Relaxed structures: Pnma NiSi(011) on Pnma SrCaSn(101)

2 cells of NiSi(011) on 1 of SrCaSn(101), with [100] along [010]; the film is strained by +0.6% and −1.5% in the plane and +0.3% along its normal. The learned potential PET-MAD placed the film on the substrate, for up to three pairs of terminations. DFT then relaxed up to 6 Å on each side of the interface, with the rest of the substrate held and the rest of the film rigid, and the same atoms of each slab alone.

The interface (16 Ca, 40 Ni, 40 Si, 16 Sn and 16 Sr atoms), relaxed in r2SCAN+rVV10:
128
Lattice="5.1412 0 0 0 12.7726 0 0 0 51.2" pbc="T T F"
Sr 3.864 11.065 6.59
Sn 1.286 0.686 6.863
Sr 1.282 3.962 7.067
Ca 3.853 7.126 7.397
Sn 1.283 8.778 7.97
Ca 3.856 1.506 8.352
Ca 1.289 11.661 9.384
Sn 3.854 4.572 9.471
Ca 1.282 6.378 10.146
Sr 3.855 9.089 10.688
Sr 1.285 2.364 10.937
Sn 3.86 12.498 11.096
Sn 1.285 7.999 12.943
Sr 3.856 5.305 12.983
Sr 1.285 11.452 13.257
Ca 3.856 1.41 13.739
Sn 1.285 3.196 14.33
Ca 3.856 8.819 14.636
Ca 1.285 6.143 15.627
Sn 3.856 11.766 15.932
Ca 1.285 0.779 16.523
Sr 3.856 3.51 17.006
Sn 3.856 6.963 17.32
Sr 1.285 9.657 17.279
Sn 1.285 2.452 19.273
Sr 3.856 12.531 19.314
Sr 1.285 5.905 19.588
Ca 3.856 8.636 20.07
Sn 1.285 10.422 20.661
Ca 3.856 3.272 20.967
Ca 1.285 0.596 21.958
Sn 3.856 6.219 22.263
Ca 1.285 8.005 22.854
Sr 3.856 10.736 23.337
Sr 1.285 4.11 23.61
Sn 3.856 1.416 23.651
Sr 3.904 7.001 25.548
Sn 1.273 9.721 25.535
Sr 1.254 0.469 26.017
Ca 3.846 3.06 26.48
Sn 1.321 4.869 26.941
Ca 3.816 10.623 27.114
Ca 1.42 7.817 28.151
Sn 3.656 0.679 28.628
Sr 4.013 5.383 29.23
Sn 4.003 8.709 29.564
Ca 1.184 2.534 29.919
Sr 1.12 11.341 29.885
Si 3.265 0.548 31.417
Si 3.922 3.614 31.553
Si 3.01 7.037 31.55
Si 3.815 10.187 31.689
Ni 2.225 5.019 32.247
Ni 4.789 8.219 32.356
Ni 4.838 1.758 32.526
Ni 2.243 11.418 32.538
Ni 4.691 5.629 32.587
Ni 2.318 2.428 32.674
Ni 4.754 12.04 32.664
Ni 2.276 8.832 32.77
Si 1.373 0.525 33.342
Si 0.614 3.753 33.303
Si 1.261 6.877 33.3
Si 0.57 10.129 33.346
Si 3.16 5.412 34.295
Si 3.864 2.286 34.426
Si 3.884 8.627 34.388
Si 3.201 11.864 34.469
Ni 4.884 0.378 35.139
Ni 2.175 3.536 35.171
Ni 4.838 6.706 35.161
Ni 2.194 9.939 35.165
Ni 2.265 7.301 35.413
Ni 2.277 0.95 35.508
Ni 4.776 4.138 35.46
Ni 4.791 10.496 35.483
Si 0.584 2.231 36.288
Si 1.331 5.408 36.26
Si 0.603 8.576 36.265
Si 1.311 11.803 36.282
Si 3.893 0.616 37.22
Si 3.164 3.808 37.219
Si 3.893 7.003 37.22
Si 3.164 10.194 37.219
Ni 2.2 1.89 38.007
Ni 4.856 5.084 38.005
Ni 2.2 8.276 38.007
Ni 4.856 11.47 38.005
Ni 4.773 2.469 38.362
Ni 2.286 5.66 38.36
Ni 4.773 8.855 38.362
Ni 2.286 12.046 38.36
Si 0.591 0.547 39.148
Si 1.327 3.742 39.147
Si 0.591 6.934 39.148
Si 1.327 10.129 39.147
Si 3.166 2.13 40.073
Si 3.892 5.324 40.073
Si 3.166 8.516 40.073
Si 3.892 11.71 40.073
Ni 2.216 0.218 40.862
Ni 4.841 3.412 40.863
Ni 2.216 6.605 40.862
Ni 4.841 9.798 40.863
Ni 4.761 0.802 41.195
Ni 2.297 3.994 41.194
Ni 4.761 7.188 41.195
Ni 2.297 10.381 41.194
Si 1.308 2.081 41.94
Si 0.609 5.274 41.941
Si 1.308 8.467 41.94
Si 0.609 11.66 41.941
Si 3.178 0.606 42.989
Si 3.879 3.8 42.988
Si 3.178 6.992 42.989
Si 3.879 10.187 42.988
Ni 4.889 1.885 43.671
Ni 2.167 5.079 43.67
Ni 4.889 8.271 43.671
Ni 2.167 11.465 43.67
Ni 2.247 2.522 43.928
Ni 4.811 5.716 43.932
Ni 2.247 8.908 43.928
Ni 4.811 12.102 43.932
Si 1.369 0.591 44.666
Si 0.549 3.784 44.663
Si 1.369 6.977 44.666
Si 0.549 10.17 44.663

The strained slab of Pnma NiSi(011) alone (40 Ni and 40 Si atoms), relaxed in r2SCAN+rVV10:
80
Lattice="5.1412 0 0 0 12.7726 0 0 0 26.88" pbc="T T F"
Si 3.135 0.559 6.873
Si 3.944 3.753 6.873
Si 3.135 6.946 6.873
Si 3.944 10.139 6.873
Ni 4.822 1.828 7.675
Ni 2.258 5.021 7.676
Ni 4.822 8.215 7.675
Ni 2.258 11.408 7.676
Ni 2.323 2.47 7.909
Ni 4.756 5.663 7.909
Ni 2.323 8.856 7.909
Ni 4.756 12.049 7.91
Si 1.327 0.557 8.604
Si 0.611 3.75 8.604
Si 1.327 6.943 8.604
Si 0.611 10.136 8.604
Si 3.874 2.274 9.64
Si 3.205 5.468 9.64
Si 3.874 8.66 9.64
Si 3.205 11.854 9.64
Ni 4.875 0.368 10.413
Ni 2.205 3.561 10.412
Ni 4.875 6.754 10.413
Ni 2.205 9.947 10.412
Ni 2.286 0.94 10.739
Ni 4.794 4.133 10.739
Ni 2.286 7.327 10.739
Ni 4.794 10.52 10.738
Si 0.607 2.224 11.53
Si 1.332 5.417 11.529
Si 0.607 8.61 11.53
Si 1.332 11.803 11.529
Si 3.905 0.63 12.476
Si 3.175 3.821 12.475
Si 3.905 7.016 12.476
Si 3.175 10.207 12.475
Ni 2.212 1.903 13.263
Ni 4.867 5.097 13.261
Ni 2.212 8.29 13.263
Ni 4.867 11.483 13.261
Ni 4.785 2.482 13.618
Ni 2.297 5.673 13.616
Ni 4.785 8.869 13.618
Ni 2.297 12.059 13.616
Si 0.603 0.561 14.404
Si 1.338 3.756 14.403
Si 0.603 6.947 14.404
Si 1.338 10.142 14.403
Si 3.177 2.143 15.329
Si 3.903 5.337 15.329
Si 3.177 8.529 15.329
Si 3.903 11.723 15.329
Ni 2.228 0.232 16.118
Ni 4.852 3.425 16.119
Ni 2.228 6.618 16.118
Ni 4.852 9.811 16.119
Ni 2.308 4.008 16.45
Ni 2.308 10.394 16.45
Ni 4.773 0.815 16.451
Ni 4.773 7.201 16.451
Si 1.319 2.094 17.196
Si 0.62 5.287 17.197
Si 1.319 8.48 17.196
Si 0.62 11.674 17.197
Si 3.189 0.619 18.245
Si 3.89 3.814 18.244
Si 3.189 7.005 18.245
Si 3.89 10.2 18.244
Ni 4.9 1.898 18.927
Ni 2.179 5.092 18.926
Ni 4.9 8.285 18.927
Ni 2.179 11.478 18.926
Ni 2.259 2.535 19.184
Ni 4.822 5.729 19.188
Ni 2.259 8.921 19.184
Ni 4.822 12.116 19.188
Si 1.381 0.604 19.922
Si 0.56 3.797 19.919
Si 1.381 6.991 19.922
Si 0.56 10.183 19.919
